Relaxed structures: I41/amd Sn(100) on P63/mmc K3As(0001)

3 cells of Sn(100) on 2 of K3As(0001), with [010] along [11-20]; the film is strained by +4.3% and −1.4% in the plane and −0.8% along its normal. The learned potential PET-MAD placed the film on the substrate, for up to three pairs of terminations. DFT then relaxed up to 6 Å on each side of the interface, with the rest of the substrate held and the rest of the film rigid, and the same atoms of each slab alone.

The interface (As10K30Sn24), relaxed in r2SCAN+rVV10:
64
Lattice="5.7547 0 0 0 9.9675 0 0 0 48" pbc="T T F"
K 0.006 3.327 6.598
K 2.884 8.311 6.598
K 0.006 0.001 8.355
As 2.871 1.655 8.35
K 2.884 4.985 8.355
As 5.748 6.639 8.35
K 5.753 3.322 10.096
K 2.876 8.306 10.096
K 2.877 1.661 11.78
K 0 6.645 11.78
K 0 0 13.489
As 0 3.322 13.489
K 2.877 4.984 13.489
As 2.877 8.306 13.489
K 2.877 1.661 15.198
K 0 6.645 15.198
K 0 3.322 16.865
K 2.877 8.306 16.865
K 0 0 18.574
As 2.877 1.661 18.574
K 2.877 4.984 18.574
As 0 6.645 18.574
K 0 3.322 20.283
K 2.877 8.306 20.283
K 2.877 1.661 21.95
K 0 6.645 21.95
K 0 0 23.659
As 0 3.322 23.659
K 2.877 4.984 23.659
As 2.877 8.306 23.659
K 2.877 1.661 25.368
K 0 6.645 25.368
K 0.002 3.166 26.913
K 2.881 8.432 27.07
As 0.007 6.672 28.641
As 2.886 1.658 28.753
K 2.885 5.014 28.845
K 0.008 9.962 29.627
K 0.012 3.322 30.021
K 2.886 8.151 30.442
Sn 0.009 6.212 31.444
Sn 2.891 2.151 31.624
Sn 2.889 5.106 32.29
Sn 0.021 8.749 32.913
Sn 0.017 2.079 33.081
Sn 2.9 9.61 33.404
Sn 2.895 4.657 35.187
Sn 0.018 3.991 35.447
Sn 0.018 7.137 35.38
Sn 2.896 1.579 35.549
Sn 0.019 0.496 35.597
Sn 2.895 7.785 35.774
Sn 2.892 2.282 38.457
Sn 0.016 3.268 38.457
Sn 2.892 5.605 38.457
Sn 0.016 6.59 38.457
Sn 2.892 8.928 38.457
Sn 0.016 9.913 38.457
Sn 0.017 0.593 41.355
Sn 2.895 1.764 41.379
Sn 0.017 3.916 41.355
Sn 2.895 5.086 41.379
Sn 0.017 7.238 41.355
Sn 2.895 8.409 41.379

The strained slab of I41/amd Sn(100) alone (Sn24), relaxed in r2SCAN+rVV10:
24
Lattice="5.7547 0 0 0 9.9675 0 0 0 22.4" pbc="T T F"
Sn 0.019 0.116 6.814
Sn 2.896 1.956 6.819
Sn 0.019 3.439 6.814
Sn 2.896 5.278 6.819
Sn 0.019 6.761 6.814
Sn 2.896 8.601 6.82
Sn 0.018 0.341 9.708
Sn 2.896 1.672 9.712
Sn 0.018 3.664 9.708
Sn 2.896 4.994 9.712
Sn 0.018 6.986 9.708
Sn 2.896 8.317 9.713
Sn 2.896 2.179 12.652
Sn 0.02 3.165 12.652
Sn 2.896 5.502 12.652
Sn 0.02 6.487 12.652
Sn 2.896 8.825 12.652
Sn 0.02 9.81 12.652
Sn 0.021 0.49 15.551
Sn 2.898 1.661 15.574
Sn 0.021 3.813 15.551
Sn 2.898 4.983 15.574
Sn 0.021 7.135 15.551
Sn 2.898 8.306 15.574
